Relaxed structures from a DFT study of the aqueous oxidation of the Si-Ge bond of SiH(GeH3)2-GeH3 (a cluster model of SiGe) by HO2⁻; 3 further explicit waters, multistep oxidation

They can include metastable forms and fragments. Learned potentials proposed many of the starting structures.

The reactants' complex (3 Ge, 17 H, 5 O and 1 Si atoms, charge -1, singlet), relaxed in B3LYP-D4 in a continuum of water:
26
pbc="F F F"
Ge -1.689 0.018 -1.741
Si 0.223 1.452 -1.821
Ge -0.225 3.507 -0.683
Ge 2.221 0.478 -0.94
O 0.07 -1.605 1.369
O 1.292 -1.862 2.13
O 0.377 -3.085 -0.778
O -1.737 -3.099 2.57
O -0.757 0.695 2.346
H -1.482 -1.225 -2.631
H -2.919 0.785 -2.277
H -2.004 -0.448 -0.309
H 0.474 1.775 -3.255
H -1.502 4.18 -1.228
H -0.427 3.264 0.828
H 0.949 4.496 -0.845
H 2.449 -0.958 -1.455
H 2.19 0.445 0.602
H 3.439 1.33 -1.36
H 1.923 -1.235 1.736
H 0.921 -2.555 -1.378
H 0.258 -2.498 0.034
H -2.085 -2.559 3.295
H -1.041 -2.518 2.129
H -0.434 -0.167 1.935
H -0.485 1.388 1.727

The products' complex (3 Ge, 17 H, 5 O and 1 Si atoms, charge -1, singlet), relaxed in B3LYP-D4 in a continuum of water:
26
pbc="F F F"
Ge 0.261 -2.178 2.141
Si -0.422 0.1 1.786
Ge 1.412 1.489 2.481
Ge 1.824 -0.858 -1.929
O -0.848 0.376 0.253
O -2.032 -0.491 -3.158
O -3.227 0.599 -0.835
O 0.099 -1.272 -1.55
O 0.127 2.507 -1.009
H 0.49 -2.488 3.641
H 1.585 -2.514 1.415
H -0.79 -3.199 1.634
H -1.539 0.356 2.754
H 2.652 1.288 1.577
H 1.079 3.001 2.443
H 1.864 1.172 3.929
H 2.353 -2.063 -2.721
H 2.577 -0.655 -0.604
H 1.847 0.428 -2.78
H -2.538 -0.069 -2.43
H -3.415 1.548 -0.892
H -2.342 0.538 -0.359
H -0.262 -0.654 -0.839
H -1.22 -0.812 -2.701
H -0.226 1.7 -0.536
H 0.691 2.151 -1.71

An intermediate (3 Ge, 17 H, 5 O and 1 Si atoms, charge -1, singlet), relaxed in B3LYP-D4 in a continuum of water:
26
pbc="F F F"
Ge -1.573 -2.377 1.4
Si -0.728 -0.499 -0.173
Ge -2.65 -0.796 -1.567
Ge 1.243 -1.806 -0.627
O 0.042 0.84 -1.209
O -0.747 2.068 -1.192
O 2.211 1.563 1.773
O 0.092 3.217 1.144
O 2.612 1.572 -0.922
H -0.601 -2.766 2.575
H -2.874 -2.002 2.202
H -1.953 -3.795 0.841
H -0.86 0.421 0.994
H -2.723 0.132 -2.809
H -2.702 -2.248 -2.106
H -3.975 -0.592 -0.788
H 0.833 -3.269 -0.929
H 2.143 -1.866 0.634
H 2.163 -1.354 -1.792
H -0.448 2.507 -0.351
H 2.468 1.489 0.819
H 1.881 0.683 2.01
H 0.49 4.09 1.002
H 0.841 2.643 1.443
H 1.669 1.296 -1.088
H 3.146 0.849 -1.284
